Relaxed structures: Si/Si0.4375Ge0.5625 on Si0.625Ge0.375(001)

Each layer is strained to the substrate's lattice, and an alloy is one quasirandom cell.

Bulk Si0.4375Ge0.5625, strained in its (001) plane (18 Ge and 14 Si atoms), relaxed in r2SCAN+rVV10:
32
Lattice="7.798 0 0 0 7.798 0 0 0 11.1416" pbc="T T T"
Si 7.769 0.013 0.696
Ge -0.001 3.884 0.669
Ge 3.899 3.917 0.696
Ge 3.929 7.782 0.724
Ge 1.937 3.922 2.123
Ge 5.861 3.921 2.122
Ge 1.916 7.777 2.094
Si 5.882 7.776 2.095
Ge 1.943 1.941 3.539
Ge 5.856 1.91 3.51
Si 1.914 5.859 3.507
Si 5.886 5.885 3.482
Ge 3.906 5.861 4.836
Si 3.908 1.936 4.894
Si 7.79 1.918 4.918
Si 7.792 5.881 4.865
Ge 7.768 3.913 6.239
Ge 3.899 0.013 6.296
Ge 3.929 3.884 6.267
Si 7.797 7.784 6.267
Si 1.917 7.775 7.643
Si 5.88 7.776 7.642
Ge 1.937 3.92 7.67
Si 5.862 3.921 7.667
Ge 5.887 1.942 9.025
Si 1.94 5.884 9.025
Si 5.858 5.856 8.998
Ge 1.911 1.91 9.055
Ge 3.907 1.938 10.44
Ge 3.906 5.862 10.381
Ge 7.79 5.883 10.412
Si 7.789 1.917 10.467

A superlattice of the two layers (27 Ge and 69 Si atoms), relaxed in r2SCAN:
96
Lattice="7.798 0 0 0 7.798 0 0 0 32.819" pbc="T T T"
Si 3.9 0.015 0.688
Si 3.905 3.886 0.67
Si 7.792 3.905 0.665
Si 0 7.793 0.674
Si 1.949 3.901 2.002
Si 5.85 3.902 2.013
Si 1.948 7.797 2.018
Si 5.851 7.796 2.02
Si 1.948 1.953 3.351
Si 5.851 1.952 3.355
Si 1.95 5.846 3.355
Si 5.848 5.847 3.359
Si 0.001 1.951 4.697
Si 3.899 1.95 4.694
Si 0.001 5.848 4.697
Si 3.898 5.848 4.698
Si 0.001 0 6.038
Si 3.898 0.001 6.037
Si 0 3.9 6.039
Si 3.899 3.899 6.038
Si 1.95 0 7.38
Si 5.848 0 7.38
Si 1.95 3.899 7.38
Si 5.848 3.899 7.379
Si 1.95 1.95 8.721
Si 5.848 1.95 8.721
Si 1.95 5.848 8.721
Si 5.848 5.848 8.722
Si 0.001 1.95 10.061
Si 3.898 1.951 10.062
Si 0.001 5.847 10.062
Si 3.898 5.846 10.064
Si 0 0.001 11.401
Si 3.899 0.001 11.4
Si 0.002 3.898 11.405
Si 3.897 3.898 11.409
Si 1.95 0.001 12.739
Si 5.847 0.001 12.739
Si 5.851 3.897 12.745
Si 1.947 3.897 12.755
Si 1.949 1.94 14.093
Si 5.848 1.946 14.084
Si 1.945 5.857 14.086
Si 5.851 5.851 14.078
Si 3.902 1.946 15.425
Si 7.793 1.92 15.429
Si 3.902 5.852 15.409
Si 7.793 5.875 15.425
Ge -0.001 3.898 16.78
Ge 3.899 3.907 16.798
Ge 3.924 7.79 16.81
Si 7.775 7.797 16.799
Ge 1.939 3.919 18.236
Ge 5.859 3.918 18.234
Ge 1.918 7.778 18.201
Si 5.879 7.779 18.191
Ge 1.943 1.939 19.65
Ge 5.857 1.906 19.619
Si 1.916 5.86 19.614
Si 5.884 5.888 19.584
Ge 3.907 5.862 20.944
Si 3.908 1.935 21.003
Si 7.79 1.917 21.027
Si 7.791 5.883 20.969
Ge 7.767 3.914 22.345
Ge 3.899 0.013 22.405
Ge 3.931 3.884 22.376
Si 7.797 7.783 22.375
Ge 1.937 3.92 23.779
Si 5.863 3.921 23.776
Si 1.916 7.774 23.751
Si 5.881 7.775 23.75
Ge 5.888 1.941 25.134
Si 1.939 5.885 25.134
Si 5.859 5.857 25.106
Ge 1.909 1.907 25.165
Ge 3.907 5.864 26.49
Ge 7.789 5.884 26.522
Ge 3.908 1.935 26.551
Si 7.787 1.915 26.579
Ge 0 3.885 27.921
Ge 3.899 3.918 27.945
Si 7.767 0.012 27.954
Ge 3.931 7.78 27.982
Ge 1.939 3.924 29.375
Ge 5.859 3.924 29.373
Ge 1.914 7.776 29.351
Si 5.883 7.775 29.36
Si 5.886 5.877 30.746
Ge 1.946 1.945 30.79
Ge 5.853 1.92 30.768
Si 1.914 5.856 30.764
Ge 3.903 5.86 32.108
Si 7.795 5.856 32.13
Si 3.905 1.941 32.16
Si 7.794 1.945 32.169
